Relaxed structures: I4/mcm W5Si3(101) on Fm-3m Rh(111)

1 cell of W5Si3(101) on 8 of Rh(111), with [1-1-1] along [2-31]; the film is strained by −0.5% and −3.1% in the plane and +1.8% along its normal. The learned potential PET-MAD placed the film on the substrate, for up to three pairs of terminations. DFT then relaxed up to 6 Å on each side of the interface, with the rest of the substrate held and the rest of the film rigid, and the same atoms of each slab alone.

The interface (48 Rh, 18 Si and 30 W atoms), relaxed in r2SCAN+rVV10:
96
Lattice="-1.3416 6.971 0 -6.7078 -2.3237 0 0 0 38.4" pbc="T T F"
Rh -5.364 -1.55 6.933
Rh -6.706 0.774 6.933
Rh -4.022 0.774 6.933
Rh -1.339 0.774 6.933
Rh -5.364 3.098 6.933
Rh -2.681 3.098 6.933
Rh -4.022 5.421 6.933
Rh -1.339 5.421 6.933
Rh -6.707 -0.777 9.072
Rh -4.024 -0.777 9.072
Rh -5.365 1.547 9.072
Rh -2.682 1.547 9.072
Rh -6.707 3.87 9.072
Rh -4.024 3.87 9.072
Rh -1.341 3.87 9.072
Rh -2.682 6.194 9.072
Rh -6.702 -2.319 11.234
Rh -5.36 0.005 11.234
Rh -2.677 0.005 11.234
Rh -6.702 2.328 11.234
Rh -4.019 2.328 11.234
Rh -1.336 2.328 11.234
Rh -5.36 4.652 11.234
Rh -2.677 4.652 11.234
Rh -5.377 -1.535 13.424
Rh -6.717 0.778 13.41
Rh -4.018 0.789 13.418
Rh -1.341 0.792 13.414
Rh -5.374 3.107 13.41
Rh -2.681 3.101 13.421
Rh -4.029 5.429 13.405
Rh -1.345 5.423 13.427
Rh -2.691 6.21 15.546
Rh -4.035 -0.772 15.572
Rh -6.722 -0.747 15.609
Rh -5.373 1.551 15.55
Rh -2.679 1.566 15.62
Rh -6.697 3.879 15.562
Rh -4.023 3.871 15.568
Rh -1.359 3.874 15.609
Rh -6.7 2.32 17.748
Rh -6.699 -2.306 17.753
Rh -5.341 0.025 17.825
Rh -2.696 -0.012 17.763
Rh -4.08 2.296 17.792
Rh -5.335 4.687 17.803
Rh -2.69 4.712 17.807
Rh -1.371 2.342 18.116
Si -6.419 -0.847 19.736
Si -3.079 1.315 19.721
W -6.62 3.93 19.841
Si -1.397 4.255 19.773
W -3.896 3.746 19.907
W -2.663 6.44 20.013
W -5.595 1.505 20.145
W -3.97 -0.847 20.766
W -1.414 2.386 21.467
Si -5.34 3.879 22.057
W -2.963 4.702 22.133
Si -5.743 0.095 22.243
W -7.694 4.67 22.244
W -3.908 1.861 22.387
Si -2.105 0.2 22.53
W -6.937 2.188 22.996
W -3.977 -1.023 23.743
Si -2.126 3.185 24.042
W -7.012 -0.697 24.41
W -2.497 5.699 24.44
Si -5.183 1.06 24.461
W -4.512 3.521 24.581
Si -6.853 4.297 24.851
W -2.762 1.053 25.251
W -7.018 2.001 25.934
Si -4.268 5.728 26.334
W -5.238 -0.454 26.581
Si -4.606 2.022 26.678
W -1.92 6.672 26.724
W -2.775 3.79 26.798
Si -0.934 2.202 27.122
W -5.826 4.1 27.491
W -2.844 0.89 28.085
Si -1.004 5.126 28.565
W -5.881 1.203 28.737
Si -4.018 2.989 28.862
W -6.785 -1.657 29.025
W -3.421 5.423 29.038
Si -4.389 -0.768 29.156
W -1.635 2.95 29.726
W -5.813 3.897 30.371
W -4.07 1.418 30.771
W -1.798 5.778 31.068
W -5.9 -0.713 31.192
Si -6.602 1.701 31.349
Si -1.629 1.017 31.405
Si -3.39 3.8 31.429
W -3.222 -0.969 31.518

The strained slab of I4/mcm W5Si3(101) alone (18 Si and 30 W atoms), relaxed in r2SCAN+rVV10:
48
Lattice="-1.3416 6.971 0 -6.7078 -2.3237 0 0 0 25.6" pbc="T T F"
W -6.477 4.048 6.836
Si -1.365 4.399 6.867
Si -6.343 -0.748 6.955
Si -3.097 1.355 6.985
W -3.785 3.759 7.124
W -1.236 -0.395 7.324
W -5.639 1.617 7.55
W -3.936 -0.836 7.985
W -1.371 2.489 8.714
Si -5.362 3.824 9.131
W -2.957 4.722 9.318
W -7.665 4.624 9.392
Si -5.724 0.082 9.493
W -3.881 1.88 9.632
Si -2.053 0.261 9.779
W -6.932 2.211 10.286
W -3.945 -1.012 10.934
Si -2.124 3.191 11.261
W -6.992 -0.7 11.619
Si -5.162 1.073 11.69
W -2.486 5.707 11.656
W -4.51 3.566 11.815
Si -6.845 4.314 12.07
W -2.754 1.069 12.47
W -7.011 2.018 13.153
Si -4.261 5.744 13.553
W -5.231 -0.437 13.8
Si -4.599 2.038 13.897
W -1.912 6.689 13.943
W -2.767 3.806 14.017
Si -0.927 2.218 14.341
W -5.819 4.116 14.71
W -2.836 0.907 15.304
Si -0.996 5.143 15.784
W -5.873 1.22 15.956
Si -4.01 3.006 16.081
W -6.778 -1.641 16.244
W -3.413 5.439 16.257
Si -4.381 -0.751 16.375
W -1.627 2.966 16.945
W -5.805 3.914 17.59
W -4.062 1.434 17.99
W -1.79 5.794 18.287
W -5.893 -0.697 18.411
Si -1.621 1.033 18.624
Si -6.594 1.718 18.568
Si -3.383 3.817 18.648
W -3.214 -0.952 18.737

The interface (48 Rh, 18 Si and 30 W atoms), relaxed in r2SCAN+rVV10:
96
Lattice="-1.3416 6.971 0 -6.7078 -2.3237 0 0 0 38.4" pbc="T T F"
Rh -5.364 -1.55 6.658
Rh -6.706 0.774 6.658
Rh -4.022 0.774 6.658
Rh -1.339 0.774 6.658
Rh -5.364 3.098 6.658
Rh -2.681 3.098 6.658
Rh -4.022 5.421 6.658
Rh -1.339 5.421 6.658
Rh -6.707 -0.777 8.797
Rh -4.024 -0.777 8.797
Rh -5.365 1.547 8.797
Rh -2.682 1.547 8.797
Rh -6.707 3.87 8.797
Rh -4.024 3.87 8.797
Rh -1.341 3.87 8.797
Rh -2.682 6.194 8.797
Rh -6.702 -2.319 10.96
Rh -5.36 0.005 10.96
Rh -2.677 0.005 10.96
Rh -6.702 2.328 10.96
Rh -4.019 2.328 10.96
Rh -1.336 2.328 10.96
Rh -5.36 4.652 10.96
Rh -2.677 4.652 10.96
Rh -5.367 -1.548 13.13
Rh -6.704 0.779 13.15
Rh -4.019 0.791 13.133
Rh -1.342 0.777 13.142
Rh -2.694 3.095 13.134
Rh -1.339 5.423 13.144
Rh -5.362 3.101 13.155
Rh -4.019 5.421 13.151
Rh -4.039 -0.758 15.249
Rh -6.717 -0.788 15.294
Rh -5.356 1.565 15.327
Rh -2.704 1.567 15.321
Rh -6.705 3.886 15.313
Rh -4.027 3.856 15.345
Rh -1.377 3.876 15.274
Rh -2.655 6.198 15.326
Rh -5.365 -0.022 17.434
Rh -2.655 -0.003 17.426
Rh -6.738 2.284 17.472
Rh -1.311 2.342 17.479
Rh -5.325 4.697 17.514
Rh -2.68 4.683 17.543
Rh -0.019 0.036 17.693
Rh -3.923 2.351 18.404
Si -2.038 1.123 19.411
Si -5.79 1.243 19.428
W -6.476 3.698 19.528
W -3.985 -0.445 19.663
Si -3.922 4.529 19.694
W -1.561 3.758 19.785
W -6.521 -1.001 20.433
W -4.042 2.337 21.125
Si -1.366 5.995 21.423
W -2.302 -0.139 21.752
Si -1.66 2.277 21.82
W -5.655 4.586 21.77
W -6.55 1.766 21.988
Si -4.735 0.136 22.205
W -2.862 4.392 22.59
W -6.625 -1.147 23.334
Si -4.777 3.072 23.688
W -2.953 1.484 23.966
W -5.137 5.562 24.036
Si -1.133 3.26 24.056
W -7.197 3.409 24.165
Si -1.462 -0.469 24.434
W -5.429 0.927 24.835
W -2.978 4.199 25.518
Si -5.594 -1.369 25.918
W -1.198 1.744 26.165
W -3.253 -0.438 26.29
Si -7.277 1.885 26.291
W -5.457 3.661 26.417
Si -3.618 2.047 26.645
W -1.773 6.29 27.05
W -5.514 0.763 27.717
Si -3.671 4.994 28.128
W -1.849 3.383 28.346
W -2.698 0.551 28.549
Si -6.719 2.859 28.487
W -6.068 5.29 28.677
Si -0.344 1.445 28.813
W -4.319 2.821 29.271
W -1.895 6.1 29.91
W -6.722 1.284 30.419
Si -4.365 0.467 30.517
W -4.361 5.373 30.718
W -2.057 1.579 30.81
Si -6.316 3.732 30.98
W -6.167 -1.109 31.23
Si -2.29 4.056 31.354
W -4.291 2.668 31.773

The strained slab of I4/mcm W5Si3(101) alone (18 Si and 30 W atoms), relaxed in r2SCAN+rVV10:
48
Lattice="-1.3416 6.971 0 -6.7078 -2.3237 0 0 0 25.6" pbc="T T F"
Si -5.708 1.215 6.512
Si -2.149 1.146 6.737
W -6.202 3.654 6.836
W -4.013 -0.512 7.023
Si -3.719 4.6 7.142
W -1.432 3.628 7.193
W -6.486 -0.935 7.756
W -3.999 2.294 8.269
Si -1.445 5.913 8.26
W -2.264 -0.218 9.06
Si -1.666 2.195 9.149
W -5.694 4.526 9.051
W -6.569 1.766 9.226
Si -4.716 0.145 9.489
W -2.824 4.382 9.837
W -6.589 -1.15 10.62
Si -4.749 3.057 10.941
W -2.952 1.471 11.237
Si -1.11 3.25 11.329
W -5.125 5.542 11.314
W -7.165 3.391 11.45
Si -1.438 -0.487 11.696
W -5.415 0.909 12.107
W -2.963 4.182 12.79
Si -5.58 -1.386 13.19
W -1.183 1.727 13.437
W -3.238 -0.456 13.562
Si -7.262 1.867 13.563
W -5.442 3.643 13.689
Si -3.603 2.03 13.917
W -1.759 6.273 14.322
W -5.5 0.746 14.989
Si -3.656 4.977 15.4
W -1.834 3.365 15.618
W -2.683 0.533 15.821
Si -6.704 2.841 15.759
W -6.053 5.273 15.949
Si -0.33 1.428 16.085
W -4.304 2.803 16.543
W -1.88 6.082 17.182
W -6.708 1.266 17.691
Si -4.35 0.45 17.789
W -4.347 5.356 17.99
W -2.042 1.562 18.082
Si -6.301 3.715 18.252
W -6.152 -1.127 18.502
Si -2.275 4.038 18.626
W -4.276 2.65 19.045

The interface (48 Rh, 18 Si and 30 W atoms), relaxed in r2SCAN+rVV10:
96
Lattice="-1.3416 6.971 0 -6.7078 -2.3237 0 0 0 38.4" pbc="T T F"
Rh -5.364 -1.55 6.682
Rh -6.706 0.774 6.682
Rh -4.022 0.774 6.682
Rh -1.339 0.774 6.682
Rh -5.364 3.098 6.682
Rh -2.681 3.098 6.682
Rh -4.022 5.421 6.682
Rh -1.339 5.421 6.682
Rh -6.707 -0.777 8.821
Rh -4.024 -0.777 8.821
Rh -5.365 1.547 8.821
Rh -2.682 1.547 8.821
Rh -6.707 3.87 8.821
Rh -4.024 3.87 8.821
Rh -1.341 3.87 8.821
Rh -2.682 6.194 8.821
Rh -6.702 -2.319 10.983
Rh -5.36 0.005 10.983
Rh -2.677 0.005 10.983
Rh -6.702 2.328 10.983
Rh -4.019 2.328 10.983
Rh -1.336 2.328 10.983
Rh -5.36 4.652 10.983
Rh -2.677 4.652 10.983
Rh -5.373 -1.546 13.142
Rh -4.007 5.416 13.144
Rh -6.703 0.802 13.187
Rh -4.025 0.803 13.162
Rh -1.337 0.79 13.159
Rh -5.37 3.113 13.173
Rh -2.666 3.118 13.183
Rh -1.342 5.416 13.17
Rh -4.017 -0.81 15.232
Rh -6.712 -0.764 15.307
Rh -5.381 1.609 15.344
Rh -2.683 1.57 15.301
Rh -6.754 3.878 15.327
Rh -2.69 6.201 15.319
Rh -3.993 3.881 15.364
Rh -1.349 3.915 15.492
Rh -5.312 0.02 17.329
Rh -2.697 -0.002 17.442
Rh -5.394 4.509 17.426
Rh -1.408 2.347 17.534
Rh -1.362 6.893 17.584
Rh -4.044 2.271 17.677
Rh -2.774 4.673 18.22
Rh -6.767 2.276 18.261
Si -3.896 -1.016 19.222
W -6.365 -0.473 19.44
Si -1.786 0.51 19.511
W -4.81 3.539 19.764
W -2.038 3.021 20.069
W -7.695 3.931 20.18
W -4.015 1.04 20.61
Si -6.388 1.797 20.707
W -3.52 5.521 21.113
W -6.44 -0.48 21.993
Si -3.729 3.212 22.141
Si -4.035 -0.541 22.533
W -6.042 4.015 22.453
W -1.427 4.117 22.483
W -2.239 1.301 22.744
Si -1.766 6.597 22.862
W -5.251 1.626 23.357
W -3.644 5.367 24.08
Si -7.176 0.312 24.428
W -5.332 -1.296 24.699
Si -3.516 0.466 24.788
W -7.539 2.788 24.787
W -2.885 2.929 24.914
Si -5.197 3.719 25.162
W -1.105 0.475 25.562
W -5.362 1.424 26.245
Si -2.612 5.15 26.645
W -3.584 -1.034 26.907
Si -2.949 1.435 27.002
W -6.975 3.758 27.007
W -1.129 3.215 27.133
Si -6.017 -0.717 27.373
W -4.169 3.509 27.799
W -1.206 0.308 28.463
Si -6.074 2.208 28.858
W -4.24 0.636 29.059
Si -2.363 2.43 29.207
W -6.47 4.765 29.238
W -1.769 4.864 29.332
Si -4.086 5.616 29.596
W -6.704 0.062 30.099
W -4.275 3.27 30.607
W -2.596 0.868 31.084
Si -0.228 0.084 31.181
W -4.451 -1.314 31.423
W -6.764 2.774 31.35
Si -1.909 3.379 31.591
Si -4.989 1.099 31.801

The strained slab of I4/mcm W5Si3(101) alone (18 Si and 30 W atoms), relaxed in r2SCAN+rVV10:
48
Lattice="-1.3416 6.971 0 -6.7078 -2.3237 0 0 0 25.6" pbc="T T F"
W -6.334 -0.582 6.482
Si -1.663 0.474 6.976
W -4.52 3.39 7.111
Si -4.26 -1.431 7.277
Si -6.357 1.733 7.263
W -1.909 2.937 7.488
W -7.57 3.84 7.639
W -3.982 0.995 7.863
W -3.362 5.445 8.427
W -6.3 -0.466 8.996
Si -3.547 3.143 9.492
W -5.852 3.971 9.683
W -1.15 4.055 9.701
Si -3.888 -0.569 9.815
W -2.063 1.213 9.971
Si -1.562 6.581 10.167
W -5.095 1.536 10.635
W -3.442 5.294 11.326
Si -6.997 0.218 11.632
W -5.15 -1.375 11.923
Si -3.321 0.398 12.034
W -7.344 2.719 12.033
W -2.691 2.86 12.16
Si -5.002 3.651 12.408
W -0.911 0.406 12.808
W -5.168 1.355 13.491
Si -2.417 5.082 13.891
W -3.389 -1.102 14.153
Si -2.754 1.367 14.248
W -6.78 3.69 14.253
W -0.934 3.147 14.379
Si -5.823 -0.785 14.619
W -3.974 3.44 15.045
W -1.011 0.24 15.709
Si -5.879 2.14 16.105
W -4.045 0.567 16.305
Si -2.168 2.362 16.453
W -6.275 4.697 16.484
W -1.574 4.795 16.578
Si -3.891 5.548 16.841
W -6.51 -0.007 17.345
W -4.08 3.201 17.853
W -2.401 0.8 18.33
Si -0.033 0.015 18.427
W -6.569 2.705 18.596
W -4.256 -1.382 18.669
Si -1.714 3.311 18.837
Si -4.795 1.03 19.047
